Relaxed crystal structures

RuB (P-6m2), relaxed in r2SCAN:
{"group": "P-6m2", "cell": {"a": 2.857, "c": 2.845}, "sites": [["Ru", "1a", 0, 0, 0], ["B", "1d", "1/3", "2/3", 0.5]]}

Ru2BeSi (Fm-3m), relaxed in r2SCAN:
{"group": "Fm-3m", "cell": {"a": 5.688}, "sites": [["Be", "4a", 0, 0, 0], ["Si", "4b", 0.5, 0.5, 0.5], ["Ru", "8c", 0.25, 0.25, 0.25]]}

NiRuBe2 (Fm-3m), relaxed in r2SCAN:
{"group": "Fm-3m", "cell": {"a": 5.368}, "sites": [["Ni", "4a", 0, 0, 0], ["Ru", "4b", 0.5, 0.5, 0.5], ["Be", "8c", 0.25, 0.25, 0.25]]}

Ru3Rh3H4 (R-3m), relaxed in r2SCAN:
{"group": "R-3m", "cell": {"a": 2.772, "c": 41.167}, "sites": [["Rh", "3a", 0, 0, 0], ["Rh", "6c", 0, 0, 0.3918], ["Ru", "6c", 0, 0, 0.2182], ["Ru", "3b", 0, 0, 0.5], ["H", "6c", 0, 0, 0.3063], ["H", "6c", 0, 0, 0.0855]]}

Ru3AlB2 (Pmm2), relaxed in r2SCAN:
{"group": "Pmm2", "cell": {"a": 2.919, "b": 2.876, "c": 7.959}, "sites": [["Al", "1d", 0.5, 0.5, 0], ["Ru", "1a", 0, 0, 0.2066], ["B", "1d", 0.5, 0.5, 0.3103], ["Ru", "1b", 0, 0.5, 0.5156], ["B", "1c", 0.5, 0, 0.622], ["Ru", "1a", 0, 0, 0.8145]]}

TcRu2RhB4 (P-6m2), relaxed in PBEsol:
{"group": "P-6m2", "cell": {"a": 2.861, "c": 11.348}, "sites": [["Tc", "1a", 0, 0, 0], ["Rh", "1b", 0, 0, 0.5], ["Ru", "2g", 0, 0, 0.2535], ["B", "2h", "1/3", "2/3", 0.1274], ["B", "2h", "1/3", "2/3", 0.3744]]}

V2RuSi (F-43m), relaxed in r2SCAN:
{"group": "F-43m", "cell": {"a": 5.928}, "sites": [["Si", "4a", 0, 0, 0], ["V", "4b", 0.5, 0.5, 0.5], ["V", "4c", 0.25, 0.25, 0.25], ["Ru", "4d", 0.75, 0.75, 0.75]]}

V2RuSi (Ama2), relaxed in r2SCAN:
{"group": "Ama2", "cell": {"a": 4.597, "b": 6.676, "c": 6.642}, "sites": [["V", "4a", 0, 0, 0], ["V", "4b", 0.25, 0.117, 0.3747], ["Ru", "4b", 0.25, 0.3679, 0.123], ["Si", "4b", 0.25, 0.25, 0.7454]]}

V2RuSi (P4122), relaxed in r2SCAN:
{"group": "P4_122", "cell": {"a": 4.702, "c": 9.221}, "sites": [["Ru", "4a", 0, 0.2532, 0], ["V", "4a", 0, 0.7547, 0], ["Si", "4b", 0.5, -0.0052, 0], ["V", "4c", 0.4996, 0.4996, 0.375]]}

V2RuSi (Pma2), relaxed in r2SCAN:
{"group": "Pma2", "cell": {"a": 9.209, "b": 4.709, "c": 4.703}, "sites": [["Ru", "2a", 0, 0, 0.256], ["V", "2a", 0, 0, 0.757], ["Si", "2b", 0, 0.5, 0.9945], ["Ru", "2c", 0.25, 0.251, 0.9899], ["V", "2c", 0.25, 0.7539, 0.9888], ["Si", "2c", 0.25, 0.9953, 0.4929], ["V", "4d", 0.1255, 0.5009, 0.4988]]}
